Relaxed structures from a DFT study of C at the coincidence interface of Ru(0001) with β-Si3N4(0001)

They can include metastable forms and reference structures, such as a clean host or a free molecule. Learned potentials proposed many of the starting structures, and made any amorphous part.

A periodic cell (CN96Ru149Si72), relaxed in r2SCAN with the first 67 atoms held:
318
Lattice="13.5215 0 0 -6.7608 11.71 0 0 0 24.551" pbc="T T T"
Ru 2.24 0.791 0.638
Ru 4.955 5.45 0.638
Ru -3.128 5.488 0.618
Ru -0.438 5.472 0.638
Ru 6.314 7.772 0.618
Ru -3.189 10.163 0.618
Ru 4.944 0.763 0.735
Ru -0.457 0.888 0.662
Ru -1.814 3.144 0.735
Ru 6.22 3.066 0.662
Ru 9.002 3.11 0.68
Ru 7.588 5.405 0.707
Ru -1.715 7.775 0.707
Ru 0.995 7.759 0.662
Ru 3.627 7.806 0.735
Ru -0.434 10.147 0.68
Ru -5.877 10.243 0.707
Ru 4.95 10.166 0.68
Ru 7.614 0.785 0.839
Ru 10.392 0.82 0.839
Ru 3.578 3.05 0.823
Ru 0.849 3.183 0.823
Ru 2.329 5.48 0.823
Ru -4.508 7.808 0.788
Ru 2.273 10.108 0.839
N 11.282 1.07 21.818
N 2.063 1.39 21.819
N 6.953 1.432 21.818
N 4.525 4.998 21.819
N 0.169 5.326 21.819
N 8.827 5.316 21.804
N -2.257 8.893 21.804
N 2.044 9.211 21.818
N 6.948 9.215 21.804
Si 9.543 3.704 21.879
Si -1.563 5.524 21.944
Si 5.563 6.399 21.944
Si 5.194 9.401 21.879
Si -1.219 10.318 21.879
Si -4.003 11.5 21.944
N 4.497 0.027 22.009
Si 5.221 1.648 21.953
Si -1.186 2.462 21.953
N -2.228 3.9 22.009
Si 2.723 7.603 21.953
N 4.488 7.787 22.009
N 9.013 0.001 23.216
Si 10.805 0.17 23.215
Si 7.971 1.469 23.215
N 8.974 2.833 23.203
N 2.252 3.904 23.213
Si 8.375 6.158 23.232
N -4.508 7.808 23.184
Si -2.761 8.08 23.232
Si 7.904 9.185 23.232
Si 1.502 10.075 23.215
N -0.181 10.261 23.203
N 4.724 10.329 23.203
Si 1.597 2.174 23.281
Si 4.079 4.202 23.281
Si 1.082 5.337 23.281
N -0.166 2.264 23.372
N 4.882 2.631 23.372
N -2.109 6.414 23.38
N 6.606 6.427 23.38
N 2.041 6.818 23.372
N -4.501 10.583 23.38
Ru 10.338 3.925 2.736
Ru 4.983 8.61 2.738
Ru -1.807 10.906 2.736
Ru 0.913 1.549 2.778
Ru 3.592 1.515 2.808
Ru 6.289 1.574 2.788
Ru 11.732 1.583 2.796
Ru -0.495 3.947 2.802
Ru 2.25 3.908 2.822
Ru 4.966 3.932 2.779
Ru 7.65 3.894 2.764
Ru -1.828 6.242 2.842
Ru 9.008 6.208 2.759
Ru 0.876 6.251 2.781
Ru 3.655 6.27 2.808
Ru 6.311 6.278 2.844
Ru -3.119 8.614 2.756
Ru -0.434 8.593 2.761
Ru 2.256 8.571 2.785
Ru 7.622 8.619 2.758
Ru -4.491 10.924 2.843
Ru 6.297 10.952 2.764
Ru 8.992 1.591 2.861
Ru 0.891 10.908 2.863
Ru 3.632 10.945 2.862
Ru 2.244 0.79 4.914
Ru 4.955 0.783 4.933
Ru 7.638 0.792 4.935
Ru 10.364 0.805 4.934
Ru 13.059 0.797 4.926
Ru 0.88 3.127 4.94
Ru 3.611 3.126 4.929
Ru 6.304 3.129 4.929
Ru 11.701 3.133 4.935
Ru 9.011 3.154 4.935
Ru -0.458 5.481 4.91
Ru 2.248 5.49 4.925
Ru 4.958 5.476 4.911
Ru 7.661 5.468 4.908
Ru 10.348 5.468 4.918
Ru -4.513 7.821 4.903
Ru -1.807 7.828 4.901
Ru 0.894 7.818 4.922
Ru 3.603 7.828 4.936
Ru 6.298 7.832 4.926
Ru 2.256 10.144 4.931
Ru -3.15 10.158 4.921
Ru -0.481 10.151 4.923
Ru 4.967 10.153 4.943
Ru 7.644 10.162 4.907
Ru 9.01 6.281 7.044
Ru -3.179 8.605 7.048
Ru 7.662 8.595 7.044
Ru 0.887 1.581 7.098
Ru 3.6 1.599 7.095
Ru 6.305 1.6 7.092
Ru 9.012 1.582 7.088
Ru 11.725 1.569 7.105
Ru -0.446 3.915 7.086
Ru 2.25 3.922 7.052
Ru 4.948 3.917 7.086
Ru 7.666 3.917 7.071
Ru 10.368 3.911 7.075
Ru -1.811 6.278 7.08
Ru 0.903 6.262 7.087
Ru 3.581 6.259 7.094
Ru 6.311 6.262 7.082
Ru -0.462 8.613 7.067
Ru 2.231 8.592 7.076
Ru 4.935 8.604 7.08
Ru 3.593 10.944 7.088
Ru -4.52 10.952 7.078
Ru -1.805 10.962 7.07
Ru 0.878 10.958 7.073
Ru 6.295 10.954 7.081
Ru -3.18 5.512 9.143
Ru 7.619 10.125 9.133
Ru 2.238 0.822 9.163
Ru 7.654 0.805 9.203
Ru 10.386 0.808 9.212
Ru 4.952 0.876 9.214
Ru -1.75 3.092 9.196
Ru 9.02 3.127 9.216
Ru 6.322 3.181 9.245
Ru -0.443 5.494 9.16
Ru 4.935 5.469 9.16
Ru 7.719 5.477 9.153
Ru 0.854 7.824 9.245
Ru 3.526 7.805 9.216
Ru 6.318 7.844 9.155
Ru 8.997 7.835 9.236
Ru -1.839 7.89 9.153
Ru -3.171 10.16 9.153
Ru -0.455 10.177 9.209
Ru 2.201 10.16 9.154
Ru 4.939 10.181 9.218
Ru 13.029 0.819 9.268
Ru 0.894 3.112 9.257
Ru 3.631 3.158 9.261
Ru 2.219 5.505 9.26
Ru -1.846 6.298 11.123
Ru 6.357 6.285 11.112
Ru -4.547 10.911 11.109
Ru 10.516 3.925 11.186
Ru 4.899 8.474 11.229
Ru -1.882 11.055 11.217
Ru 9.017 1.561 11.27
Ru 6.448 1.66 11.285
Ru -0.348 3.936 11.32
Ru 2.257 3.921 11.253
Ru 4.968 4.004 11.348
Ru 7.7 4.015 11.331
Ru 9.044 6.198 11.303
Ru -0.557 8.584 11.334
Ru 7.587 8.645 11.323
Ru -3.138 8.666 11.311
Ru 2.124 8.692 11.28
Ru 3.591 10.929 11.277
Ru 0.931 11.011 11.259
Ru 0.954 1.562 11.377
Ru 3.516 1.671 11.402
Ru 0.817 6.234 11.363
Ru 3.543 6.184 11.372
Ru 6.304 10.932 11.376
C 11.583 0.22 12.301
N 2.116 1.368 13.23
Si -1.063 2.562 13.2
N 4.513 5.008 13.223
N 8.7 5.222 13.216
N 0.16 5.28 13.224
N -2.145 8.743 13.218
N 11.467 1.062 13.327
N 6.826 1.345 13.322
Si 5.114 1.519 13.316
Si 9.406 3.643 13.28
N 11.184 3.858 13.322
Si -1.582 5.518 13.274
Si 5.631 6.361 13.282
Si 2.848 7.526 13.324
N 2.135 9.079 13.329
N 7.001 9.324 13.265
Si 5.299 9.488 13.337
Si -1.147 10.142 13.304
Si -4.044 11.421 13.287
N 4.621 7.852 13.366
N -2.249 11.536 13.358
N 2.262 3.882 14.526
Si 7.92 1.365 14.627
Si 1.587 2.271 14.626
Si 3.999 4.09 14.615
Si 1.208 5.278 14.621
Si 8.294 6.16 14.623
N 9.025 7.767 14.573
Si -2.743 7.932 14.627
Si 1.596 10.03 14.626
N 2.264 11.682 14.553
Si 10.752 0.191 14.713
N -0.163 2.485 14.704
N 4.678 2.466 14.716
N 8.968 2.78 14.705
N -2.051 6.339 14.729
N 6.568 6.349 14.738
N 2.273 6.675 14.729
Si 8.005 9.205 14.656
N -0.153 10.207 14.706
N 4.743 10.322 14.737
N -4.506 10.617 14.752
N 11.277 1.044 16.125
N 2.033 1.409 16.103
N 6.98 1.405 16.114
Si 5.226 1.601 16.138
Si -1.188 2.466 16.123
Si 9.51 3.684 16.112
N 11.273 3.871 16.104
N 4.52 4.915 16.093
N 0.232 5.317 16.098
N 8.786 5.296 16.087
Si -1.529 5.485 16.14
Si 5.549 6.352 16.14
Si 2.752 7.59 16.143
N 4.51 7.786 16.119
N -2.233 8.812 16.079
N 2.047 9.208 16.117
N 6.993 9.218 16.108
Si 5.237 9.401 16.141
Si -1.198 10.249 16.113
Si -3.997 11.506 16.147
N -2.237 11.688 16.112
Si 7.973 1.411 17.54
Si 1.546 2.272 17.539
N 2.259 3.888 17.521
Si 4.016 4.076 17.536
Si 1.216 5.314 17.54
Si 8.303 6.17 17.522
N 9.022 7.786 17.517
Si -2.742 7.974 17.523
Si 7.983 9.216 17.54
Si 1.546 10.073 17.538
N 2.261 11.694 17.528
Si 10.778 0.179 17.558
N -0.214 2.445 17.572
N 4.746 2.467 17.576
N 9.006 2.848 17.554
N 6.541 6.341 17.575
N -2.01 6.362 17.571
N 2.243 6.752 17.585
N -0.216 10.245 17.551
N 4.752 10.278 17.563
N -4.512 10.66 17.584
N 11.293 1.028 18.985
N 2.019 1.412 18.985
N 6.985 1.441 18.981
Si 5.224 1.61 19.026
Si -1.202 2.47 19.021
Si 9.517 3.704 18.988
N -2.247 3.895 19.025
N 4.524 4.929 18.979
N 0.226 5.338 18.983
N 8.78 5.314 18.967
Si -1.534 5.51 19.021
Si 5.553 6.367 19.02
Si 2.751 7.604 19.028
N 4.51 7.793 19.03
N -2.235 8.83 18.961
N 2.017 9.214 18.983
N 6.989 9.241 18.974
Si 5.226 9.409 18.999
Si -1.21 10.274 18.986
Si -4.008 11.513 19.025
N -2.252 11.702 19.029
Si 10.778 0.177 20.413
Si 7.978 1.433 20.41
Si 1.54 2.282 20.417
N 9.02 2.862 20.42
N 2.255 3.9 20.441
Si 4.013 4.09 20.418
Si 1.21 5.327 20.42
Si 8.299 6.189 20.394
N -4.505 7.802 20.417
Si -2.75 7.989 20.396
Si 7.979 9.229 20.402
Si 1.528 10.089 20.407
N -0.23 10.276 20.418
N 4.734 10.27 20.421
N 2.255 11.706 20.438
N -0.215 2.459 20.468
N 4.738 2.482 20.467
N -2.027 6.377 20.463
N 6.542 6.368 20.465
N 2.241 6.758 20.472
N -4.51 10.661 20.469

A slab (CN96Ru150Si72), relaxed in r2SCAN with the first 67 atoms held:
319
Lattice="13.5215 0 0 -6.7608 11.71 0 0 0 35.77" pbc="T T F"
N 11.282 1.07 15.294
N 2.063 1.39 15.295
N 6.953 1.432 15.294
N 4.525 4.998 15.295
N 0.169 5.326 15.295
N 8.827 5.316 15.28
N -2.257 8.893 15.28
N 2.044 9.211 15.294
N 6.948 9.215 15.28
Si 5.221 1.648 15.429
Si -1.186 2.462 15.429
Si 9.543 3.704 15.356
Si -1.563 5.524 15.421
Si 5.563 6.399 15.421
Si 2.723 7.604 15.429
Si 5.194 9.401 15.356
Si -1.219 10.318 15.356
Si -4.003 11.5 15.421
N 4.496 0.027 15.486
N -2.228 3.9 15.486
N 4.488 7.787 15.486
N 9.013 0.001 16.692
Si 10.805 0.17 16.692
Si 7.971 1.469 16.692
N 8.974 2.833 16.679
N 2.252 3.904 16.69
Si 8.375 6.158 16.708
N -4.508 7.808 16.66
Si -2.761 8.08 16.708
Si 7.904 9.185 16.708
Si 1.502 10.075 16.692
N -0.181 10.261 16.679
N 4.724 10.329 16.679
Si 1.597 2.174 16.758
N -0.166 2.264 16.848
N 4.882 2.631 16.848
Si 4.079 4.202 16.758
Si 1.082 5.337 16.758
N 2.041 6.818 16.848
N -2.109 6.414 16.856
N 6.606 6.427 16.856
N -4.501 10.583 16.856
Ru -3.128 5.488 18.645
Ru 6.313 7.772 18.645
Ru -3.189 10.163 18.645
Ru 2.24 0.791 18.666
Ru -0.457 0.888 18.69
Ru 6.22 3.066 18.69
Ru 9.002 3.11 18.708
Ru 4.955 5.45 18.666
Ru 7.588 5.405 18.734
Ru -0.438 5.472 18.666
Ru -1.716 7.775 18.734
Ru 0.995 7.76 18.69
Ru -0.434 10.147 18.708
Ru -5.877 10.243 18.734
Ru 4.95 10.166 18.708
Ru 4.944 0.763 18.763
Ru 3.578 3.05 18.85
Ru -1.814 3.144 18.763
Ru 0.849 3.183 18.85
Ru 2.329 5.48 18.85
Ru -4.508 7.808 18.815
Ru 3.627 7.806 18.763
Ru 7.614 0.785 18.866
Ru 10.392 0.82 18.866
Ru 2.272 10.108 18.866
N 4.504 0.002 6.499
N -2.253 3.906 6.499
N 4.506 7.806 6.499
N 11.256 1.064 6.699
N 2.05 1.436 6.705
N 6.972 1.413 6.699
N 4.492 4.963 6.705
N 0.216 5.315 6.705
N 8.81 5.338 6.693
N -2.267 8.867 6.693
N 2.051 9.238 6.699
N 6.976 9.219 6.693
Si 2.809 0.046 6.944
Si 5.39 1.449 6.944
Si 12.079 2.415 6.944
Si 9.57 3.949 6.932
Si -1.367 5.352 6.944
Si 5.316 6.315 6.944
Si 2.81 7.849 6.944
Si 5.393 9.256 6.932
Si -1.444 10.22 6.932
Si 10.762 0.187 8.048
Si 7.978 1.423 8.048
Si 8.298 6.202 8.044
Si -2.76 7.992 8.044
Si 7.98 9.23 8.044
Si 1.539 10.103 8.048
N 9.013 0.001 8.076
Si 1.538 2.298 8.056
N 9.059 2.851 8.139
N 2.252 3.905 8.085
Si 4.001 4.089 8.056
Si 1.219 5.327 8.056
N -2.063 6.343 8.15
N 6.522 6.423 8.15
N -4.508 7.808 8.069
N 4.697 10.246 8.139
N -0.239 10.326 8.139
N 4.696 2.439 8.153
N -0.238 2.521 8.153
N 2.3 6.753 8.153
N -4.462 10.658 8.15
N 4.505 0.001 9.552
N 11.294 1.003 9.568
N 1.978 1.429 9.575
N 7.005 1.476 9.568
Si 5.248 1.623 9.622
Si -1.221 2.451 9.622
Si 9.491 3.737 9.605
N -2.255 3.905 9.552
N 4.533 4.905 9.575
N 8.739 5.332 9.561
N 0.246 5.38 9.575
Si -1.512 5.526 9.62
Si 5.539 6.354 9.62
Si 2.731 7.639 9.622
N 4.507 7.807 9.552
N -2.227 8.808 9.561
N 1.98 9.235 9.568
N 7.007 9.283 9.561
Si 5.249 9.43 9.605
Si -1.222 10.257 9.605
Si -4.031 11.544 9.62
N 9.013 0.001 11.018
Si 10.769 0.186 11.004
Si 7.976 1.429 11.004
Si 1.534 2.293 11.013
N -0.229 2.47 11.049
N 4.736 2.473 11.049
N 9.012 2.868 11.026
N 2.252 3.905 11.024
Si 4.007 4.088 11.013
Si 1.216 5.333 11.013
Si 8.294 6.198 10.997
N -2.024 6.376 11.046
N 6.531 6.372 11.046
N 2.251 6.771 11.049
N -4.508 7.808 11.004
Si -2.754 7.99 10.997
Si 7.979 9.236 10.998
Si 1.534 10.099 11.004
N -0.229 10.277 11.026
N 4.736 10.279 11.026
N -4.511 10.675 11.046
N 11.289 1.031 12.449
N 6.984 1.457 12.449
N 8.771 5.327 12.439
N -2.239 8.838 12.439
N 2.007 9.226 12.449
N 6.986 9.258 12.439
N 4.503 0.003 12.496
N 2.009 1.422 12.458
Si 5.223 1.619 12.5
Si -1.212 2.475 12.5
Si 9.512 3.72 12.466
N -2.252 3.906 12.496
N 4.524 4.935 12.457
N 0.224 5.357 12.457
Si -1.535 5.52 12.496
Si 5.546 6.377 12.496
Si 2.747 7.62 12.5
N 4.506 7.804 12.496
Si 5.224 9.419 12.466
Si -1.218 10.284 12.466
Si -4.014 11.527 12.496
N 9.013 0.001 13.916
Si 10.776 0.182 13.882
Si 7.975 1.437 13.882
Si 1.538 2.287 13.894
N -0.219 2.464 13.943
N 4.736 2.485 13.943
N 9.019 2.868 13.893
N 2.252 3.905 13.922
Si 4.011 4.094 13.894
Si 1.209 5.333 13.894
Si 8.296 6.196 13.872
N -2.031 6.381 13.939
N 6.539 6.376 13.939
N 2.241 6.765 13.943
N -4.508 7.808 13.895
Si -2.753 7.993 13.872
Si 7.975 9.235 13.872
Si 1.528 10.094 13.882
N -0.233 10.283 13.893
N 4.732 10.273 13.893
N -4.511 10.667 13.939
Ru 0.915 1.538 20.806
Ru 3.589 1.5 20.83
Ru 6.286 1.565 20.814
Ru 11.734 1.574 20.817
Ru -0.495 3.941 20.829
Ru 4.968 3.925 20.806
Ru 7.648 3.886 20.795
Ru 10.339 3.919 20.768
Ru 0.873 6.241 20.805
Ru 9.008 6.203 20.791
Ru 3.661 6.261 20.828
Ru -3.116 8.602 20.789
Ru -0.434 8.584 20.794
Ru 2.26 8.562 20.817
Ru 4.985 8.599 20.768
Ru 7.627 8.608 20.796
Ru -1.808 10.896 20.769
Ru 6.302 10.946 20.8
Ru 8.99 1.58 20.888
Ru 2.252 3.901 20.853
Ru -1.829 6.234 20.87
Ru 6.312 6.271 20.871
Ru -4.489 10.91 20.878
Ru 0.894 10.898 20.887
Ru 3.635 10.936 20.89
Ru 0.883 3.118 22.947
Ru 3.619 3.109 22.948
Ru -0.457 5.47 22.943
Ru 2.256 5.481 22.946
Ru 4.965 5.464 22.943
Ru 7.664 5.46 22.939
Ru 10.348 5.459 22.945
Ru -1.801 7.81 22.939
Ru 7.655 10.149 22.935
Ru 2.248 0.774 22.951
Ru 4.962 0.764 22.965
Ru 7.645 0.777 22.959
Ru 10.368 0.795 22.959
Ru 13.064 0.784 22.961
Ru 6.306 3.117 22.954
Ru 9.012 3.144 22.954
Ru 11.699 3.127 22.964
Ru 0.906 7.81 22.952
Ru 3.616 7.818 22.963
Ru 6.314 7.822 22.954
Ru 9.012 7.805 22.966
Ru -3.143 10.141 22.954
Ru -0.471 10.139 22.954
Ru 2.264 10.142 22.957
Ru 4.976 10.142 22.962
Ru 0.903 1.559 25.096
Ru 3.599 1.556 25.113
Ru 6.306 1.562 25.116
Ru 9.011 1.56 25.115
Ru 11.723 1.557 25.12
Ru -0.451 3.903 25.105
Ru 2.253 3.901 25.083
Ru 4.956 3.902 25.109
Ru 7.659 3.902 25.108
Ru 10.359 3.904 25.11
Ru -1.808 6.243 25.112
Ru 0.899 6.239 25.104
Ru 3.607 6.239 25.106
Ru 6.31 6.248 25.119
Ru 9.011 6.244 25.107
Ru -3.156 8.584 25.087
Ru -0.453 8.582 25.103
Ru 2.251 8.578 25.11
Ru 4.962 8.586 25.098
Ru 7.661 8.585 25.111
Ru -4.505 10.925 25.124
Ru -1.808 10.92 25.117
Ru 0.902 10.925 25.114
Ru 3.608 10.926 25.12
Ru 6.311 10.928 25.119
Ru 2.249 0.779 27.248
Ru 4.955 0.774 27.248
Ru 7.661 0.774 27.244
Ru 10.364 0.775 27.24
Ru 0.9 3.123 27.235
Ru 3.606 3.119 27.238
Ru 9.013 3.12 27.244
Ru 11.714 3.122 27.248
Ru -0.45 5.462 27.231
Ru 2.25 5.462 27.234
Ru 4.957 5.457 27.234
Ru 7.662 5.461 27.239
Ru 10.362 5.459 27.24
Ru -1.803 7.801 27.237
Ru 0.899 7.797 27.243
Ru 3.602 7.799 27.246
Ru -0.451 10.142 27.239
Ru 2.251 10.143 27.239
Ru 7.663 10.141 27.215
Ru -0.448 0.779 27.26
Ru 6.305 3.12 27.25
Ru 6.31 7.803 27.254
Ru 9.013 7.802 27.263
Ru -3.156 10.139 27.254
Ru 4.957 10.143 27.254
Ru 0.899 1.637 29.286
Ru 3.606 1.564 29.295
Ru 6.312 1.56 29.288
Ru 9.009 1.557 29.29
Ru 11.717 1.563 29.295
Ru -0.45 3.896 29.285
Ru 2.251 3.896 29.277
Ru 4.954 3.896 29.288
Ru 7.662 3.893 29.287
Ru 10.363 3.901 29.289
Ru -1.804 6.239 29.29
Ru 0.904 6.239 29.286
Ru 3.605 6.241 29.285
Ru 6.3 6.232 29.301
Ru 9.018 6.234 29.297
Ru -3.089 8.544 29.288
Ru 4.894 8.545 29.286
Ru -0.457 8.582 29.285
Ru 2.255 8.579 29.286
Ru -1.796 10.915 29.295
Ru 0.901 10.925 29.29
Ru 3.594 10.921 29.297
Ru 7.66 8.482 29.359
Ru -4.424 10.975 29.36
Ru 6.225 10.973 29.355
C 7.662 10.142 30.317

A slab (CN96Ru150Si72), relaxed in r2SCAN with the first 67 atoms held:
319
Lattice="13.5215 0 0 -6.7608 11.71 0 0 0 35.77" pbc="T T F"
N 11.282 1.07 15.294
N 2.063 1.39 15.295
N 6.953 1.432 15.294
N 4.525 4.998 15.295
N 0.169 5.326 15.295
N 8.827 5.316 15.28
N -2.257 8.893 15.28
N 2.044 9.211 15.294
N 6.948 9.215 15.28
Si 5.221 1.648 15.429
Si -1.186 2.462 15.429
Si 9.543 3.704 15.356
Si -1.563 5.524 15.421
Si 5.563 6.399 15.421
Si 2.723 7.604 15.429
Si 5.194 9.401 15.356
Si -1.219 10.318 15.356
Si -4.003 11.5 15.421
N 4.496 0.027 15.486
N -2.228 3.9 15.486
N 4.488 7.787 15.486
N 9.013 0.001 16.692
Si 10.805 0.17 16.692
Si 7.971 1.469 16.692
N 8.974 2.833 16.679
N 2.252 3.904 16.69
Si 8.375 6.158 16.708
N -4.508 7.808 16.66
Si -2.761 8.08 16.708
Si 7.904 9.185 16.708
Si 1.502 10.075 16.692
N -0.181 10.261 16.679
N 4.724 10.329 16.679
Si 1.597 2.174 16.758
N -0.166 2.264 16.848
N 4.882 2.631 16.848
Si 4.079 4.202 16.758
Si 1.082 5.337 16.758
N 2.041 6.818 16.848
N -2.109 6.414 16.856
N 6.606 6.427 16.856
N -4.501 10.583 16.856
Ru -3.128 5.488 18.645
Ru 6.313 7.772 18.645
Ru -3.189 10.163 18.645
Ru 2.24 0.791 18.666
Ru -0.457 0.888 18.69
Ru 6.22 3.066 18.69
Ru 9.002 3.11 18.708
Ru 4.955 5.45 18.666
Ru 7.588 5.405 18.734
Ru -0.438 5.472 18.666
Ru -1.716 7.775 18.734
Ru 0.995 7.76 18.69
Ru -0.434 10.147 18.708
Ru -5.877 10.243 18.734
Ru 4.95 10.166 18.708
Ru 4.944 0.763 18.763
Ru 3.578 3.05 18.85
Ru -1.814 3.144 18.763
Ru 0.849 3.183 18.85
Ru 2.329 5.48 18.85
Ru -4.508 7.808 18.815
Ru 3.627 7.806 18.763
Ru 7.614 0.785 18.866
Ru 10.392 0.82 18.866
Ru 2.272 10.108 18.866
N 4.504 0.002 6.499
N -2.253 3.906 6.499
N 4.506 7.806 6.499
N 11.256 1.064 6.699
N 2.05 1.436 6.705
N 6.972 1.412 6.699
N 4.492 4.963 6.705
N 0.216 5.314 6.705
N 8.81 5.338 6.693
N -2.268 8.867 6.693
N 2.051 9.238 6.699
N 6.976 9.219 6.693
Si 2.809 0.046 6.944
Si 5.39 1.449 6.945
Si 12.079 2.415 6.944
Si 9.57 3.949 6.933
Si -1.367 5.352 6.944
Si 5.316 6.315 6.944
Si 2.81 7.849 6.944
Si 5.393 9.256 6.933
Si -1.444 10.22 6.933
Si 10.762 0.187 8.048
Si 7.978 1.423 8.048
Si 8.298 6.202 8.045
Si -2.76 7.992 8.045
Si 7.98 9.23 8.044
Si 1.539 10.103 8.048
N 9.013 0.001 8.076
Si 1.538 2.298 8.057
N 9.059 2.851 8.139
N 2.252 3.905 8.085
Si 4.001 4.089 8.057
Si 1.219 5.326 8.057
N -4.508 7.808 8.07
N 4.697 10.246 8.139
N -0.239 10.326 8.139
N 4.696 2.439 8.154
N -0.238 2.521 8.154
N -2.063 6.343 8.15
N 6.522 6.423 8.15
N 2.299 6.753 8.154
N -4.462 10.658 8.15
N 4.505 0.001 9.552
N 11.294 1.003 9.568
N 1.978 1.429 9.575
N 7.005 1.475 9.568
Si 5.248 1.623 9.622
Si -1.221 2.451 9.622
Si 9.491 3.737 9.605
N -2.255 3.905 9.552
N 4.533 4.905 9.575
N 8.739 5.333 9.562
N 0.245 5.379 9.575
Si -1.512 5.526 9.62
Si 5.539 6.354 9.62
Si 2.731 7.639 9.622
N 4.506 7.807 9.552
N -2.228 8.808 9.562
N 1.98 9.235 9.568
N 7.006 9.283 9.562
Si 5.249 9.43 9.605
Si -1.222 10.257 9.605
Si -4.031 11.544 9.62
N 9.013 0.001 11.018
Si 10.769 0.186 11.004
Si 7.976 1.429 11.004
Si 1.534 2.293 11.013
N -0.229 2.47 11.049
N 4.736 2.473 11.049
N 9.012 2.868 11.026
N 2.252 3.905 11.024
Si 4.007 4.088 11.013
Si 1.216 5.333 11.013
Si 8.294 6.198 10.998
N -2.024 6.376 11.046
N 6.531 6.372 11.046
N 2.251 6.771 11.049
N -4.508 7.808 11.004
Si -2.754 7.99 10.998
Si 7.979 9.236 10.998
Si 1.534 10.099 11.004
N -0.229 10.277 11.026
N 4.736 10.279 11.026
N -4.511 10.675 11.046
N 11.289 1.031 12.449
N 6.984 1.457 12.449
N 8.771 5.327 12.44
N -2.239 8.838 12.44
N 2.007 9.226 12.449
N 6.986 9.258 12.44
N 4.503 0.003 12.496
N 2.009 1.422 12.458
Si 5.223 1.619 12.5
Si -1.212 2.475 12.5
Si 9.512 3.72 12.466
N -2.252 3.906 12.496
N 4.524 4.935 12.458
N 0.224 5.357 12.458
Si -1.535 5.52 12.496
Si 5.546 6.377 12.496
Si 2.747 7.62 12.5
N 4.506 7.804 12.496
Si 5.224 9.419 12.466
Si -1.218 10.284 12.466
Si -4.014 11.527 12.496
N 9.013 0.001 13.916
Si 10.776 0.182 13.882
Si 7.975 1.437 13.882
Si 1.538 2.287 13.894
N -0.219 2.464 13.943
N 4.736 2.485 13.943
N 9.019 2.868 13.893
N 2.252 3.905 13.922
Si 4.011 4.094 13.894
Si 1.209 5.333 13.895
Si 8.296 6.196 13.872
N -2.031 6.381 13.939
N 6.539 6.376 13.939
N 2.241 6.765 13.943
N -4.508 7.808 13.895
Si -2.753 7.993 13.872
Si 7.975 9.235 13.872
Si 1.528 10.094 13.882
N -0.233 10.283 13.893
N 4.732 10.273 13.893
N -4.511 10.667 13.939
Ru 0.913 1.539 20.807
Ru 3.591 1.502 20.827
Ru 6.286 1.566 20.814
Ru 11.733 1.576 20.816
Ru -0.495 3.942 20.831
Ru 4.968 3.925 20.808
Ru 7.65 3.889 20.795
Ru 10.34 3.92 20.77
Ru 0.873 6.241 20.807
Ru 9.008 6.203 20.79
Ru 3.658 6.261 20.83
Ru -3.118 8.602 20.79
Ru -0.434 8.583 20.794
Ru 2.258 8.561 20.818
Ru 4.985 8.6 20.768
Ru 7.627 8.609 20.791
Ru -1.806 10.897 20.765
Ru 6.303 10.947 20.794
Ru 8.992 1.581 20.888
Ru 2.251 3.903 20.853
Ru -1.828 6.236 20.876
Ru 6.314 6.271 20.873
Ru -4.49 10.913 20.869
Ru 0.894 10.898 20.887
Ru 3.634 10.938 20.89
Ru 2.247 0.774 22.942
Ru 0.879 3.12 22.949
Ru 3.618 3.113 22.946
Ru -0.46 5.47 22.95
Ru 4.963 5.467 22.944
Ru 7.665 5.464 22.946
Ru -1.802 7.811 22.939
Ru 6.311 7.826 22.947
Ru -3.145 10.142 22.944
Ru 7.655 10.15 22.939
Ru 4.961 0.765 22.962
Ru 7.645 0.777 22.956
Ru 10.369 0.798 22.963
Ru 13.063 0.786 22.959
Ru 6.305 3.12 22.951
Ru 9.015 3.147 22.954
Ru 11.702 3.133 22.972
Ru 2.255 5.484 22.954
Ru 10.352 5.459 22.953
Ru 0.906 7.809 22.959
Ru 3.615 7.82 22.965
Ru 9.013 7.806 22.965
Ru -0.471 10.139 22.953
Ru 2.265 10.141 22.956
Ru 4.976 10.141 22.954
Ru 0.901 1.559 25.105
Ru 3.602 1.56 25.105
Ru 6.305 1.564 25.11
Ru 9.012 1.559 25.107
Ru 11.72 1.565 25.124
Ru -0.454 3.907 25.131
Ru 2.253 3.905 25.08
Ru 4.953 3.904 25.107
Ru 7.656 3.908 25.1
Ru 10.364 3.909 25.133
Ru -1.808 6.244 25.135
Ru 0.894 6.24 25.118
Ru 3.603 6.241 25.11
Ru 6.311 6.247 25.114
Ru 9.013 6.242 25.111
Ru -3.159 8.586 25.093
Ru -0.449 8.584 25.098
Ru 2.247 8.58 25.114
Ru 4.96 8.589 25.109
Ru 7.662 8.588 25.103
Ru -4.508 10.925 25.112
Ru -1.807 10.926 25.108
Ru 0.9 10.927 25.111
Ru 3.605 10.931 25.115
Ru 6.31 10.931 25.109
Ru -0.445 0.778 27.246
Ru 2.251 0.777 27.233
Ru 4.955 0.78 27.247
Ru 7.661 0.777 27.237
Ru 10.359 0.778 27.239
Ru 0.913 3.114 27.211
Ru 3.603 3.121 27.238
Ru 6.306 3.123 27.245
Ru 8.998 3.116 27.213
Ru 2.253 5.459 27.24
Ru 4.955 5.461 27.233
Ru 7.658 5.46 27.239
Ru -1.808 7.825 27.205
Ru 0.895 7.805 27.249
Ru 3.606 7.805 27.248
Ru 6.309 7.807 27.239
Ru -3.161 10.145 27.238
Ru -0.451 10.146 27.236
Ru 2.249 10.147 27.238
Ru 4.957 10.146 27.238
Ru 7.662 10.145 27.236
Ru 11.716 3.122 27.272
Ru -3.157 5.467 27.259
Ru -0.457 5.463 27.253
Ru -4.507 7.809 27.252
Ru 11.717 1.488 29.295
Ru 0.898 1.556 29.286
Ru 3.608 1.556 29.282
Ru 6.304 1.559 29.283
Ru 9.015 1.553 29.286
Ru 2.255 3.906 29.276
Ru 4.952 3.896 29.288
Ru 7.657 3.907 29.283
Ru 3.593 6.244 29.288
Ru 6.315 6.244 29.293
Ru 0.957 6.272 29.296
Ru 8.954 6.272 29.296
Ru -3.167 8.59 29.288
Ru -0.447 8.589 29.284
Ru 2.245 8.575 29.287
Ru 4.958 8.585 29.285
Ru 7.662 8.577 29.289
Ru -4.508 10.925 29.293
Ru -1.807 10.93 29.28
Ru 0.897 10.925 29.288
Ru 3.608 10.931 29.287
Ru 6.302 10.928 29.286
Ru -0.382 3.838 29.401
Ru 10.29 3.852 29.399
Ru -1.81 6.343 29.411
C -1.797 4.703 30.364
